Relaxed crystal structures

Ag2Ga (P-62m), relaxed in r2SCAN:
{"group": "P-62m", "cell": {"a": 7.752, "c": 2.899}, "sites": [["Ag", "3f", 0.3634, 0, 0], ["Ag", "3g", 0.6962, 0, 0.5], ["Ga", "1a", 0, 0, 0], ["Ga", "2d", "1/3", "2/3", 0.5]]}

Cu2Ga (P-62m), relaxed in r2SCAN:
{"group": "P-62m", "cell": {"a": 7.045, "c": 2.63}, "sites": [["Cu", "3f", 0.3619, 0, 0], ["Cu", "3g", 0.6946, 0, 0.5], ["Ga", "1a", 0, 0, 0], ["Ga", "2d", "1/3", "2/3", 0.5]]}

Mg2Ag7Ga3 (P-3m1), relaxed in r2SCAN:
{"group": "P-3m1", "cell": {"a": 4.576, "c": 11.236}, "sites": [["Ag", "1a", 0, 0, 0], ["Ag", "2d", "1/3", "2/3", 0.0847], ["Ga", "2d", "1/3", "2/3", 0.8333], ["Ag", "2c", 0, 0, 0.2498], ["Mg", "2d", "1/3", "2/3", 0.3346], ["Ag", "2d", "1/3", "2/3", 0.5845], ["Ga", "1b", 0, 0, 0.5]]}

Cu2Ga (R3m), relaxed in PBEsol:
{"group": "R3m", "cell": {"a": 12.171, "c": 14.967}, "sites": [["Ga", "3a", 0, 0, 0.1157], ["Ga", "9b", 0.9141, 0.8282, 0.9642], ["Cu", "3a", 0, 0, 0.8426], ["Cu", "9b", 0.1138, 0.2276, 0.0638], ["Cu", "9b", 0.8816, 0.7632, 0.1264], ["Cu", "9b", 0.1165, 0.233, 0.8842], ["Cu", "9b", 0.089, 0.178, 0.2281], ["Cu", "9b", 0.8844, 0.7688, 0.8029], ["Cu", "18c", 0.3327, 0.0252, 1.0065], ["Cu", "9b", 0.9294, 0.8588, 0.4765], ["Ga", "3a", 0, 0, 0.3442], ["Cu", "9b", 0.1169, 0.2338, 0.5659], ["Cu", "9b", 0.8819, 0.7638, 0.6251], ["Cu", "9b", 0.118, 0.236, 0.3885], ["Ga", "9b", 0.0824, 0.1648, 0.7186], ["Ga", "9b", 0.8803, 0.7606, 0.3098], ["Ga", "18c", 0.3229, 0.0248, 0.5024]]}

Cu2Ga (R3m), relaxed in r2SCAN:
{"group": "R3m", "cell": {"a": 12.21, "c": 15.026}, "sites": [["Ga", "3a", 0, 0, 0.1157], ["Ga", "9b", 0.9143, 0.8286, 0.9657], ["Cu", "3a", 0, 0, 0.844], ["Cu", "9b", 0.114, 0.228, 0.0652], ["Cu", "9b", 0.8817, 0.7634, 0.1278], ["Cu", "9b", 0.1165, 0.233, 0.8856], ["Cu", "9b", 0.0885, 0.177, 0.2294], ["Cu", "9b", 0.8843, 0.7686, 0.8043], ["Cu", "18c", 0.3329, 0.0254, 0.0083], ["Cu", "9b", 0.9294, 0.8588, 0.478], ["Ga", "3a", 0, 0, 0.3461], ["Cu", "9b", 0.1171, 0.2342, 0.5675], ["Cu", "9b", 0.8821, 0.7642, 0.6264], ["Cu", "9b", 0.1179, 0.2358, 0.39], ["Ga", "9b", 0.0822, 0.1644, 0.72], ["Ga", "9b", 0.8804, 0.7608, 0.3109], ["Ga", "18c", 0.3231, 0.0253, 0.5041]]}

Cu28Zn12Ga11 (R3m), relaxed in r2SCAN:
{"group": "R3m", "cell": {"a": 12.266, "c": 15.125}, "sites": [["Ga", "3a", 0, 0, 0.1157], ["Ga", "9b", 0.9124, 0.8248, 0.9743], ["Cu", "3a", 0, 0, 0.8604], ["Cu", "9b", 0.115, 0.23, 0.0733], ["Cu", "9b", 0.8826, 0.7652, 0.1384], ["Cu", "9b", 0.1164, 0.2328, 0.8921], ["Cu", "9b", 0.0805, 0.161, 0.2377], ["Cu", "9b", 0.8815, 0.763, 0.8172], ["Zn", "18c", 0.3405, 0.0266, 0.0309], ["Cu", "9b", 0.9286, 0.8572, 0.4911], ["Ga", "3a", 0, 0, 0.363], ["Cu", "9b", 0.118, 0.236, 0.5812], ["Cu", "9b", 0.8848, 0.7696, 0.6406], ["Cu", "9b", 0.1159, 0.2318, 0.4009], ["Ga", "9b", 0.0761, 0.1522, 0.7325], ["Ga", "9b", 0.8809, 0.7618, 0.317], ["Zn", "18c", 0.3275, 0.0363, 0.5248]]}

Cu6Ga2Al (P-62m), relaxed in PBEsol:
{"group": "P-62m", "cell": {"a": 7.021, "c": 2.618}, "sites": [["Cu", "3f", 0.3604, 0, 0], ["Cu", "3g", 0.6952, 0, 0.5], ["Al", "1a", 0, 0, 0], ["Ga", "2d", "1/3", "2/3", 0.5]]}

Cu3Au3Ga2Al (P-62m), relaxed in r2SCAN:
{"group": "P-62m", "cell": {"a": 7.336, "c": 2.841}, "sites": [["Au", "3f", 0.3604, 0, 0], ["Cu", "3g", 0.7006, 0, 0.5], ["Al", "1a", 0, 0, 0], ["Ga", "2d", "1/3", "2/3", 0.5]]}

Au6Ga2Al (P-62m), no spin, relaxed in r2SCAN:
{"group": "P-62m", "cell": {"a": 7.816, "c": 2.881}, "sites": [["Au", "3f", 0.3898, 0, 0], ["Au", "3g", 0.7213, 0, 0.5], ["Al", "1a", 0, 0, 0], ["Ga", "2d", "1/3", "2/3", 0.5]]}

Cu34Ga11Al6 (R3m), relaxed in PBEsol:
{"group": "R3m", "cell": {"a": 12.165, "c": 14.954}, "sites": [["Ga", "3a", 0, 0, 0.1157], ["Ga", "9b", 0.9132, 0.8264, 0.965], ["Cu", "3a", 0, 0, 0.8441], ["Cu", "9b", 0.1135, 0.227, 0.0658], ["Cu", "9b", 0.8816, 0.7632, 0.1272], ["Cu", "9b", 0.1171, 0.2342, 0.8855], ["Cu", "9b", 0.0876, 0.1752, 0.2302], ["Cu", "9b", 0.884, 0.768, 0.805], ["Cu", "18c", 0.3326, 0.0248, 0.0085], ["Cu", "9b", 0.9298, 0.8596, 0.4795], ["Ga", "3a", 0, 0, 0.3474], ["Cu", "9b", 0.1168, 0.2336, 0.5683], ["Cu", "9b", 0.8816, 0.7632, 0.627], ["Cu", "9b", 0.118, 0.236, 0.3918], ["Ga", "9b", 0.0835, 0.167, 0.7215], ["Ga", "9b", 0.8801, 0.7602, 0.312], ["Al", "18c", 0.3232, 0.027, 0.5049]]}

Cu31Zn6Ga14 (R3m), relaxed in r2SCAN:
{"group": "R3m", "cell": {"a": 12.267, "c": 15.009}, "sites": [["Ga", "3a", 0, 0, 0.1157], ["Ga", "9b", 0.9188, 0.8376, 0.9603], ["Cu", "3a", 0, 0, 0.8263], ["Cu", "9b", 0.1125, 0.225, 0.0556], ["Cu", "9b", 0.8809, 0.7618, 0.1192], ["Cu", "9b", 0.1169, 0.2338, 0.8776], ["Cu", "9b", 0.0903, 0.1806, 0.222], ["Zn", "9b", 0.8834, 0.7668, 0.7947], ["Cu", "18c", 0.3276, 0.0209, -0.0087], ["Cu", "9b", 0.9305, 0.861, 0.4683], ["Ga", "3a", 0, 0, 0.3334], ["Cu", "9b", 0.1169, 0.2338, 0.5552], ["Cu", "9b", 0.882, 0.764, 0.6181], ["Cu", "9b", 0.1174, 0.2348, 0.3812], ["Ga", "9b", 0.0894, 0.1788, 0.7092], ["Zn", "9b", 0.8817, 0.7634, 0.303], ["Ga", "18c", 0.324, 0.0321, 0.491]]}
